K3NbO2SeS (Cmc21)

This crystal was derived from K3NbO2S2 (Fmm2; itself a constructed crystal) by replacing 50% of the S by Se in an ordered pattern, then rearranging the Se and S atoms into a pattern of space group Cmc21.

Method
The geometry is from HSE06 (VASP, 520 eV cutoff) under symmetry constraints. Values from r2SCAN (VASP) and PBEsol (VASP) follow a separate relaxation.

Computing times, on virtual CPUs of a shared Intel Xeon server
Method | k-points | One run
HSE06 (VASP) | 2×2×2 | 9.3 min on 16 CPUs
PBEsol (VASP) | 4×4×3 | 4.5 min on 2 CPUs
r2SCAN (VASP) | 4×4×3 | 3.9 min on 6 CPUs
HSE12s (VASP) | 2×2×2 | 6.6 min on 16 CPUs
One run is the wall time to compute the 16-atom cell from scratch, at fixed geometry with those k-points, plus any analysis of its bands, orbitals and charges, which differs between methods. Semilocal runs correct the energies, forces and stresses of HSE06 (VASP) for a coarse k-mesh, and a single run's time leaves them out.

The formation energy's elemental references include the S8 molecule. The HSE06 k-mesh is coarse, which can put its gap about 0.05 eV off.

Structure
data_K3NbO2SeS
_symmetry_space_group_name_H-M 'Cmc21'
_symmetry_Int_Tables_number 36
_cell_length_a 9.478
_cell_length_b 10.49
_cell_length_c 9.374
_cell_angle_alpha 90
_cell_angle_beta 90
_cell_angle_gamma 90
loop_
_atom_site_label
_atom_site_fract_x
_atom_site_fract_y
_atom_site_fract_z
O1 0.1489 0.2445 0.2533
Se1 0 0.5547 0.0049
S1 0 0.0493 0.4931
K1 0 0.248 0.0003
K2 0.2553 0.493 0.2359
Nb1 0 0.243 0.3696

Properties
Property | HSE06 | r2SCAN | PBEsol
Band gap (eV) | 3.94 | 3.34 | 2.94
Formation energy (eV/atom) | −1.830 | −1.938 | −1.731
Volume per atom (Å³) | 29.12 | 28.23 | 27.78
Harmonic-mean electron mass (m_e) | n/a | 1.236 | 1.100
Harmonic-mean hole mass (m_e) | n/a | 1.85 | 1.79

In HSE06 the gap is indirect; the valence edge is mainly Se p and S p. The machine-learned potential MACE-MPA-0+D3(BJ) has no result, as it relaxes the crystal to another structure.